Relaxed structures: MgCu2SiTe4

In MgCu2SiTe4, every Cu atom was replaced by Li or Au. Each began in the structure of MgCu2SiTe4, and the atoms and the lattice relaxed within its symmetry.

MgCu2SiTe4 (I-42m), relaxed in OFR2 (VASP):
{"group": "I-42m", "cell": {"a": 6.086, "c": 11.717}, "sites": [["Cu", "4d", 0, 0.5, 0.25], ["Mg", "2a", 0, 0, 0], ["Si", "2b", 0, 0, 0.5], ["Te", "8i", 0.2328, 0.2328, 0.634]]}

MgCu2SiTe4 (I-42m), relaxed in PBE0 (VASP):
{"group": "I-42m", "cell": {"a": 6.144, "c": 11.828}, "sites": [["Cu", "4d", 0, 0.5, 0.25], ["Mg", "2a", 0, 0, 0], ["Si", "2b", 0, 0, 0.5], ["Te", "8i", 0.2303, 0.2303, 0.6311]]}

MgCu2SiTe4 (I-42m), relaxed in optB88-vdW (SIESTA):
{"group": "I-42m", "cell": {"a": 6.219, "c": 11.882}, "sites": [["Cu", "4d", 0, 0.5, 0.25], ["Mg", "2a", 0, 0, 0], ["Si", "2b", 0, 0, 0.5], ["Te", "8i", 0.2338, 0.2338, 0.6338]]}

MgLi2SiTe4 (I-42m), relaxed in OFR2 (VASP):
{"group": "I-42m", "cell": {"a": 6.143, "c": 12.485}, "sites": [["Li", "4d", 0, 0.5, 0.25], ["Mg", "2a", 0, 0, 0], ["Si", "2b", 0, 0, 0.5], ["Te", "8i", 0.2296, 0.2296, 0.6234]]}

MgLi2SiTe4 (I-42m), relaxed in optB88-vdW (SIESTA):
{"group": "I-42m", "cell": {"a": 6.253, "c": 12.596}, "sites": [["Li", "4d", 0, 0.5, 0.25], ["Mg", "2a", 0, 0, 0], ["Si", "2b", 0, 0, 0.5], ["Te", "8i", 0.2303, 0.2303, 0.6247]]}

MgAu2SiTe4 (I-42m), relaxed in OFR2 (VASP):
{"group": "I-42m", "cell": {"a": 6.27, "c": 12.182}, "sites": [["Au", "4d", 0, 0.5, 0.25], ["Mg", "2a", 0, 0, 0], ["Si", "2b", 0, 0, 0.5], ["Te", "8i", 0.2316, 0.2316, 0.6237]]}

MgAu2SiTe4 (I-42m), relaxed in PBE0 (VASP):
{"group": "I-42m", "cell": {"a": 6.3, "c": 12.256}, "sites": [["Au", "4d", 0, 0.5, 0.25], ["Mg", "2a", 0, 0, 0], ["Si", "2b", 0, 0, 0.5], ["Te", "8i", 0.2297, 0.2297, 0.6223]]}

MgAu2SiTe4 (I-42m), relaxed in optB88-vdW (SIESTA):
{"group": "I-42m", "cell": {"a": 6.421, "c": 12.315}, "sites": [["Au", "4d", 0, 0.5, 0.25], ["Mg", "2a", 0, 0, 0], ["Si", "2b", 0, 0, 0.5], ["Te", "8i", 0.2324, 0.2324, 0.6234]]}
